Relaxed crystal structures

Sr4FeO6 (C2/c), relaxed in r2SCAN:
{"group": "C2/c", "cell": {"a": 9.533, "b": 9.618, "c": 7.002, "beta": 89.3}, "sites": [["Sr", "4e", 0, 0.7611, 0.25], ["Sr", "4e", 0, 0.3795, 0.25], ["Sr", "8f", 0.6891, 0.4309, 0.8814], ["Fe", "4c", 0.25, 0.25, 0], ["O", "8f", 0.7433, 0.3242, 0.2058], ["O", "8f", 0.5818, 0.3512, 0.5595], ["O", "8f", 0.6396, 0.0943, 0.4316]]}

Ba4PtO6 (R-3c), relaxed in r2SCAN:
{"group": "R-3c", "cell": {"a": 10.244, "c": 12.706}, "sites": [["Ba", "6a", 0, 0, 0.25], ["Ba", "18e", 0.3689, 0, 0.25], ["Pt", "6b", 0, 0, 0], ["O", "36f", 0.0217, 0.1769, 0.4057]]}

Ca4PtO6 (R-3c), relaxed in r2SCAN:
{"group": "R-3c", "cell": {"a": 9.317, "c": 11.209}, "sites": [["Ca", "6a", 0, 0, 0.25], ["Ca", "18e", 0.3636, 0, 0.25], ["Pt", "6b", 0, 0, 0], ["O", "36f", 0.0334, 0.1923, 0.3951]]}
